Relaxed structures from a DFT study of interstitial F at the Lomer edge dislocation in Si (Fd-3m)

They can include metastable forms and reference structures, such as a clean host or a free molecule. Learned potentials proposed many of the starting structures, and made any amorphous part.

The defect in the dipole's cell (FSi560, charge +1), relaxed in r2SCAN:
561
Lattice="19.118 -19.3038 -1.9265 19.1181 19.3038 1.9234 0 0 15.3992" pbc="T T T"
Si 19.202 -17.248 -0.001
Si 21.218 -15.865 -0.002
Si 17.394 -15.84 -0.002
Si 15.896 -11.677 -0.001
Si 19.629 -11.738 -0.002
Si 23.469 -11.732 -0.002
Si 12.124 -11.559 -0.002
Si 25.449 -10.369 -0.002
Si 10.194 -10.292 -0.001
Si 14.049 -10.295 -0.002
Si 17.785 -10.316 -0.001
Si 21.552 -10.344 -0.002
Si 8.273 -6.472 0
Si 12.114 -6.473 -0.001
Si 15.824 -6.31 -0.001
Si 19.529 -6.191 -0.002
Si 23.398 -6.166 -0.002
Si 31.296 -6.054 -0.002
Si 27.362 -6.045 -0.002
Si 10.194 -5.238 -0.001
Si 6.491 -5.023 -0.001
Si 13.896 -5.023 -0.001
Si 17.575 -4.814 -0.002
Si 21.397 -4.804 -0.002
Si 25.299 -4.748 -0.002
Si 33.348 -4.743 -0.002
Si 29.337 -4.602 -0.002
Si 8.997 -1.247 -0.001
Si 11.376 -1.248 -0.001
Si 5.412 -0.766 0
Si 14.948 -0.768 -0.002
Si 27.169 -0.775 -0.002
Si 1.545 -0.71 0
Si 18.783 -0.715 -0.001
Si 22.552 -0.698 -0.002
Si 35.917 -0.668 -0.003
Si 31.984 -0.554 -0.003
F 25.516 -0.026 -0.002
Si 18.854 -18.592 1.924
Si 17.582 -14.484 1.923
Si 21.396 -14.495 1.923
Si 19.533 -13.105 1.923
Si 23.396 -13.134 1.923
Si 15.833 -12.985 1.926
Si 10.194 -9.012 1.924
Si 14.048 -9.011 1.923
Si 17.784 -8.981 1.923
Si 21.551 -8.953 1.922
Si 25.45 -8.935 1.923
Si 29.316 -8.931 1.924
Si 8.263 -7.747 1.924
Si 12.125 -7.747 1.924
Si 15.892 -7.623 1.923
Si 19.628 -7.559 1.923
Si 23.471 -7.568 1.923
Si 27.379 -7.488 1.925
Si 10.192 -3.993 1.924
Si 6.582 -3.723 1.925
Si 13.801 -3.724 1.925
Si 17.382 -3.46 1.924
Si 21.216 -3.434 1.922
Si 25.18 -3.339 1.91
Si 33.482 -3.348 1.924
Si 29.386 -3.177 1.949
Si 8.503 -2.479 1.925
Si 11.88 -2.478 1.924
Si 4.988 -2.098 1.925
Si 15.394 -2.097 1.923
Si 19.189 -2.049 1.924
Si 23.054 -2.007 1.93
Si 35.581 -2.02 1.923
Si 31.594 -1.9 1.929
Si 7.936 1.895 1.924
Si 12.437 1.895 1.925
Si 3.939 2.022 1.925
Si 16.429 2.025 1.927
Si 20.272 2.07 1.938
Si 34.526 2.101 1.923
Si 27.618 2.442 1.927
Si 31.02 2.5 1.941
Si 10.186 3.111 1.925
Si 6.043 3.344 1.924
Si 14.328 3.346 1.926
Si 18.262 3.449 1.928
Si 22.038 3.53 1.95
Si 25.706 3.718 1.909
Si 32.942 3.738 1.928
Si 29.299 3.979 1.918
Si 8.256 7.483 1.924
Si 12.129 7.482 1.925
Si 16.034 7.571 1.925
Si 19.869 7.577 1.927
Si 23.611 7.628 1.925
Si 27.38 7.749 1.923
Si 10.193 8.925 1.924
Si 14.055 8.932 1.924
Si 17.946 8.965 1.925
Si 21.721 8.988 1.924
Si 25.456 9.012 1.923
Si 23.682 12.994 1.923
Si 16.119 13.134 1.925
Si 19.98 13.109 1.924
Si 18.118 14.497 1.924
Si 21.931 14.488 1.924
Si 27.17 -1.998 1.995
Si 24.013 2.198 2.009
Si 19.202 -17.248 3.849
Si 21.218 -15.865 3.848
Si 17.395 -15.84 3.848
Si 19.629 -11.738 3.848
Si 23.469 -11.732 3.847
Si 12.123 -11.561 3.846
Si 25.448 -10.369 3.848
Si 10.194 -10.293 3.849
Si 14.048 -10.296 3.847
Si 17.786 -10.315 3.849
Si 21.552 -10.343 3.847
Si 8.273 -6.473 3.849
Si 12.113 -6.473 3.849
Si 15.823 -6.312 3.849
Si 19.529 -6.191 3.847
Si 23.398 -6.162 3.844
Si 27.356 -6.039 3.848
Si 10.193 -5.239 3.849
Si 6.491 -5.023 3.85
Si 13.896 -5.024 3.849
Si 17.574 -4.816 3.849
Si 21.394 -4.804 3.848
Si 25.293 -4.734 3.847
Si 9.001 -1.245 3.849
Si 11.381 -1.246 3.85
Si 5.412 -0.765 3.85
Si 14.968 -0.765 3.849
Si 1.544 -0.709 3.85
Si 18.837 -0.708 3.849
Si 35.911 -0.667 3.848
Si 26.687 -0.549 3.845
Si 7.545 0.545 3.849
Si 12.834 0.545 3.849
Si 3.605 0.669 3.85
Si 16.773 0.67 3.849
Si 24.52 0.757 3.849
Si 34.106 0.768 3.848
Si 30.52 1.244 3.85
Si 10.189 4.572 3.85
Si 6.168 4.741 3.849
Si 25.612 5.018 3.843
Si 29.307 5.232 3.844
Si 8.229 6.036 3.849
Si 23.682 6.31 3.846
Si 27.391 6.473 3.847
Si 31.23 6.467 3.844
Si 21.724 10.322 3.849
Si 25.457 10.295 3.848
Si 19.88 11.743 3.849
Si 23.614 11.682 3.848
Si 22.121 15.844 3.849
Si 18.3 15.866 3.849
Si 20.313 17.252 3.848
Si 15.897 -11.675 3.851
Si 31.296 -6.057 3.858
Si 33.346 -4.742 3.85
Si 29.341 -4.609 3.873
Si 22.706 -0.663 3.854
Si 31.975 -0.545 3.852
Si 20.641 0.717 3.852
Si 28.139 1.238 3.859
Si 14.209 4.742 3.851
Si 18.098 4.816 3.855
Si 21.895 4.858 3.878
Si 33.025 5.033 3.853
Si 12.149 6.036 3.85
Si 16.099 6.172 3.852
Si 19.948 6.222 3.86
Si 14.063 10.364 3.851
Si 17.955 10.351 3.851
Si 16.038 11.735 3.851
Si 12.138 11.81 3.853
Si 18.853 -18.592 5.773
Si 17.582 -14.483 5.773
Si 21.396 -14.495 5.773
Si 19.534 -13.104 5.773
Si 23.396 -13.134 5.772
Si 15.83 -12.99 5.773
Si 10.193 -9.014 5.774
Si 14.047 -9.013 5.773
Si 17.785 -8.979 5.773
Si 21.552 -8.951 5.771
Si 25.448 -8.934 5.773
Si 29.313 -8.929 5.773
Si 8.263 -7.747 5.774
Si 12.124 -7.748 5.774
Si 15.891 -7.625 5.774
Si 19.628 -7.557 5.772
Si 23.471 -7.565 5.771
Si 27.376 -7.485 5.774
Si 10.192 -3.993 5.774
Si 6.583 -3.722 5.774
Si 13.802 -3.723 5.774
Si 17.383 -3.46 5.773
Si 21.211 -3.434 5.773
Si 25.161 -3.34 5.773
Si 33.47 -3.343 5.773
Si 29.325 -3.115 5.774
Si 8.504 -2.478 5.774
Si 11.881 -2.478 5.774
Si 4.987 -2.098 5.775
Si 15.396 -2.098 5.773
Si 19.192 -2.052 5.773
Si 23.053 -2.021 5.775
Si 35.574 -2.02 5.772
Si 27.06 -1.901 5.775
Si 31.576 -1.896 5.775
Si 7.937 1.895 5.774
Si 12.443 1.895 5.774
Si 3.939 2.022 5.774
Si 16.443 2.023 5.774
Si 20.3 2.059 5.777
Si 24.105 2.102 5.773
Si 34.527 2.101 5.773
Si 27.625 2.476 5.776
Si 31.008 2.481 5.775
Si 10.189 3.11 5.774
Si 6.043 3.343 5.774
Si 14.336 3.343 5.774
Si 18.282 3.44 5.775
Si 22.11 3.464 5.774
Si 25.704 3.721 5.771
Si 32.93 3.725 5.773
Si 29.314 3.991 5.772
Si 8.256 7.483 5.774
Si 12.129 7.482 5.775
Si 16.034 7.572 5.777
Si 19.868 7.579 5.784
Si 23.616 7.623 5.772
Si 27.379 7.746 5.773
Si 10.193 8.925 5.776
Si 14.055 8.932 5.776
Si 17.946 8.966 5.779
Si 21.724 8.985 5.773
Si 25.457 9.012 5.773
Si 23.682 12.994 5.773
Si 16.117 13.137 5.775
Si 19.98 13.109 5.774
Si 18.117 14.497 5.775
Si 21.931 14.488 5.773
Si 19.202 -17.248 7.698
Si 21.218 -15.865 7.697
Si 17.395 -15.84 7.697
Si 15.897 -11.675 7.696
Si 19.63 -11.737 7.698
Si 23.468 -11.732 7.697
Si 12.124 -11.561 7.701
Si 25.448 -10.369 7.697
Si 10.194 -10.294 7.699
Si 14.048 -10.296 7.7
Si 17.786 -10.314 7.697
Si 21.553 -10.341 7.697
Si 8.273 -6.473 7.699
Si 12.113 -6.473 7.698
Si 15.823 -6.311 7.698
Si 19.528 -6.192 7.698
Si 23.395 -6.164 7.697
Si 27.352 -6.035 7.697
Si 31.281 -6.039 7.697
Si 10.193 -5.238 7.699
Si 6.491 -5.023 7.699
Si 13.896 -5.024 7.698
Si 17.574 -4.816 7.698
Si 21.393 -4.805 7.698
Si 25.289 -4.741 7.697
Si 33.34 -4.74 7.698
Si 29.317 -4.576 7.697
Si 9.001 -1.245 7.698
Si 11.382 -1.246 7.699
Si 5.411 -0.765 7.699
Si 14.971 -0.765 7.698
Si 1.543 -0.709 7.699
Si 18.842 -0.709 7.698
Si 22.718 -0.664 7.698
Si 35.909 -0.666 7.697
Si 26.667 -0.544 7.697
Si 31.969 -0.544 7.697
Si 7.545 0.545 7.699
Si 12.837 0.545 7.699
Si 3.605 0.669 7.699
Si 16.778 0.669 7.698
Si 20.652 0.711 7.698
Si 24.529 0.765 7.698
Si 34.103 0.768 7.697
Si 28.128 1.241 7.697
Si 30.51 1.244 7.697
Si 10.191 4.571 7.699
Si 6.168 4.741 7.699
Si 14.214 4.74 7.699
Si 18.107 4.81 7.698
Si 21.926 4.82 7.698
Si 25.608 5.023 7.697
Si 33.02 5.026 7.697
Si 29.314 5.237 7.697
Si 8.23 6.035 7.699
Si 12.152 6.034 7.699
Si 16.106 6.167 7.698
Si 19.97 6.199 7.698
Si 23.681 6.311 7.697
Si 27.392 6.47 7.697
Si 31.234 6.471 7.697
Si 21.727 10.32 7.698
Si 25.457 10.296 7.698
Si 14.063 10.363 7.703
Si 17.951 10.358 7.699
Si 16.035 11.739 7.7
Si 19.881 11.741 7.699
Si 23.614 11.683 7.698
Si 12.139 11.808 7.707
Si 22.12 15.844 7.698
Si 18.296 15.868 7.699
Si 20.311 17.252 7.698
Si 18.854 -18.592 9.623
Si 17.582 -14.484 9.622
Si 21.396 -14.495 9.622
Si 19.534 -13.104 9.622
Si 23.396 -13.134 9.622
Si 15.834 -12.985 9.62
Si 10.194 -9.012 9.623
Si 14.048 -9.011 9.624
Si 17.784 -8.981 9.623
Si 21.552 -8.951 9.623
Si 25.449 -8.934 9.622
Si 29.313 -8.929 9.621
Si 8.263 -7.747 9.624
Si 12.125 -7.748 9.623
Si 15.892 -7.623 9.623
Si 19.628 -7.558 9.623
Si 23.471 -7.565 9.623
Si 27.376 -7.485 9.62
Si 10.192 -3.993 9.624
Si 6.583 -3.722 9.624
Si 13.802 -3.723 9.623
Si 17.383 -3.46 9.622
Si 21.211 -3.434 9.622
Si 25.161 -3.34 9.621
Si 33.47 -3.343 9.621
Si 29.325 -3.115 9.621
Si 8.504 -2.478 9.623
Si 11.881 -2.478 9.624
Si 4.987 -2.098 9.624
Si 15.396 -2.098 9.623
Si 19.192 -2.052 9.623
Si 23.053 -2.021 9.62
Si 35.575 -2.02 9.621
Si 27.06 -1.902 9.62
Si 31.576 -1.896 9.62
Si 7.937 1.895 9.624
Si 12.443 1.895 9.623
Si 3.939 2.022 9.624
Si 16.443 2.022 9.622
Si 20.3 2.059 9.619
Si 24.105 2.102 9.623
Si 34.527 2.102 9.62
Si 27.625 2.476 9.617
Si 31.008 2.481 9.62
Si 10.189 3.11 9.623
Si 6.043 3.343 9.624
Si 14.337 3.343 9.623
Si 18.282 3.44 9.622
Si 22.11 3.464 9.622
Si 25.704 3.721 9.624
Si 32.93 3.725 9.621
Si 29.314 3.991 9.622
Si 8.255 7.483 9.623
Si 12.128 7.482 9.623
Si 16.036 7.569 9.622
Si 19.868 7.579 9.613
Si 23.616 7.623 9.623
Si 27.379 7.746 9.621
Si 10.191 8.925 9.623
Si 14.058 8.927 9.623
Si 17.947 8.966 9.619
Si 21.725 8.984 9.623
Si 25.457 9.011 9.622
Si 23.682 12.995 9.623
Si 16.113 13.139 9.624
Si 19.979 13.109 9.623
Si 18.115 14.498 9.623
Si 21.93 14.488 9.623
Si 19.202 -17.248 11.547
Si 21.218 -15.865 11.547
Si 17.395 -15.84 11.547
Si 15.896 -11.676 11.548
Si 19.629 -11.738 11.548
Si 23.468 -11.732 11.547
Si 12.124 -11.559 11.549
Si 25.448 -10.369 11.547
Si 10.194 -10.292 11.549
Si 14.049 -10.295 11.549
Si 17.785 -10.316 11.548
Si 21.552 -10.343 11.547
Si 8.273 -6.473 11.549
Si 12.113 -6.473 11.548
Si 15.823 -6.311 11.548
Si 19.529 -6.192 11.548
Si 31.297 -6.057 11.536
Si 27.356 -6.039 11.546
Si 10.193 -5.238 11.548
Si 6.49 -5.023 11.548
Si 13.896 -5.024 11.548
Si 17.574 -4.816 11.547
Si 21.394 -4.804 11.547
Si 25.293 -4.734 11.548
Si 33.346 -4.744 11.543
Si 29.341 -4.609 11.522
Si 9.001 -1.245 11.548
Si 11.381 -1.246 11.549
Si 5.411 -0.766 11.549
Si 14.968 -0.765 11.547
Si 1.544 -0.709 11.549
Si 18.837 -0.708 11.547
Si 22.706 -0.662 11.541
Si 35.911 -0.667 11.546
Si 31.975 -0.545 11.542
Si 7.545 0.545 11.549
Si 12.834 0.545 11.548
Si 3.605 0.669 11.549
Si 16.773 0.67 11.547
Si 20.641 0.717 11.543
Si 24.52 0.757 11.547
Si 34.106 0.768 11.545
Si 28.139 1.238 11.535
Si 30.52 1.245 11.545
Si 10.189 4.572 11.548
Si 6.168 4.741 11.548
Si 14.209 4.742 11.547
Si 18.098 4.815 11.543
Si 21.895 4.858 11.518
Si 33.025 5.033 11.54
Si 8.229 6.035 11.548
Si 12.149 6.035 11.547
Si 16.1 6.17 11.547
Si 19.948 6.222 11.536
Si 23.682 6.31 11.549
Si 27.391 6.473 11.548
Si 21.724 10.322 11.546
Si 25.457 10.295 11.547
Si 14.063 10.362 11.544
Si 17.955 10.352 11.546
Si 16.038 11.735 11.547
Si 19.88 11.743 11.547
Si 23.614 11.682 11.547
Si 12.139 11.808 11.541
Si 22.119 15.844 11.548
Si 18.296 15.868 11.548
Si 20.311 17.252 11.548
Si 23.398 -6.162 11.55
Si 26.687 -0.549 11.55
Si 25.612 5.018 11.552
Si 29.307 5.232 11.551
Si 31.23 6.467 11.55
Si 29.386 -3.177 13.446
Si 27.17 -1.998 13.4
Si 24.013 2.198 13.386
Si 22.038 3.53 13.446
Si 18.857 -18.591 13.473
Si 17.581 -14.484 13.473
Si 21.396 -14.495 13.472
Si 19.533 -13.105 13.472
Si 23.396 -13.134 13.472
Si 15.831 -12.987 13.473
Si 10.194 -9.012 13.474
Si 14.048 -9.01 13.473
Si 17.784 -8.981 13.473
Si 21.551 -8.953 13.472
Si 25.45 -8.935 13.472
Si 29.316 -8.931 13.471
Si 8.262 -7.746 13.474
Si 12.125 -7.747 13.473
Si 15.892 -7.623 13.473
Si 19.628 -7.559 13.473
Si 23.471 -7.568 13.472
Si 27.379 -7.488 13.47
Si 10.192 -3.993 13.473
Si 6.582 -3.723 13.473
Si 13.801 -3.724 13.473
Si 17.382 -3.46 13.472
Si 21.216 -3.434 13.473
Si 25.18 -3.339 13.484
Si 33.482 -3.349 13.47
Si 8.503 -2.479 13.472
Si 11.88 -2.478 13.474
Si 4.988 -2.098 13.474
Si 15.394 -2.096 13.473
Si 19.189 -2.048 13.473
Si 23.053 -2.007 13.465
Si 35.581 -2.02 13.471
Si 31.595 -1.901 13.465
Si 7.936 1.895 13.473
Si 12.437 1.895 13.472
Si 3.939 2.022 13.474
Si 16.429 2.025 13.47
Si 20.272 2.069 13.459
Si 34.526 2.101 13.47
Si 27.618 2.442 13.467
Si 31.02 2.5 13.454
Si 10.186 3.111 13.473
Si 6.043 3.344 13.473
Si 14.328 3.345 13.472
Si 18.262 3.448 13.469
Si 25.707 3.719 13.486
Si 32.942 3.738 13.465
Si 29.299 3.979 13.476
Si 8.256 7.483 13.473
Si 12.128 7.482 13.473
Si 16.034 7.571 13.472
Si 19.869 7.577 13.469
Si 23.611 7.628 13.47
Si 27.38 7.749 13.472
Si 10.193 8.924 13.472
Si 14.055 8.932 13.472
Si 17.946 8.965 13.472
Si 21.721 8.988 13.471
Si 25.456 9.012 13.472
Si 23.682 12.994 13.472
Si 16.118 13.135 13.472
Si 19.98 13.109 13.472
Si 18.117 14.497 13.472
Si 21.93 14.488 13.473
Si 7.544 0.545 15.399
Si 12.823 0.546 15.398
Si 3.606 0.669 15.399
Si 16.743 0.674 15.398
Si 20.554 0.738 15.398
Si 34.112 0.766 15.396
Si 24.023 1.025 15.397
Si 28.233 1.257 15.397
Si 30.591 1.283 15.397
Si 10.189 4.572 15.398
Si 6.168 4.741 15.398
Si 14.209 4.742 15.398
Si 18.098 4.814 15.398
Si 21.901 4.851 15.398
Si 25.604 5.034 15.397
Si 33.022 5.03 15.397
Si 29.308 5.232 15.397
Si 8.229 6.036 15.398
Si 12.149 6.036 15.398
Si 16.099 6.171 15.398
Si 19.951 6.218 15.398
Si 23.674 6.319 15.397
Si 27.393 6.475 15.397
Si 31.231 6.468 15.397
Si 21.724 10.322 15.397
Si 25.456 10.296 15.397
Si 14.063 10.364 15.398
Si 17.954 10.352 15.398
Si 16.038 11.736 15.398
Si 19.88 11.743 15.398
Si 23.613 11.683 15.397
Si 12.138 11.81 15.395
Si 22.121 15.843 15.398
Si 18.3 15.866 15.398
Si 20.313 17.251 15.397
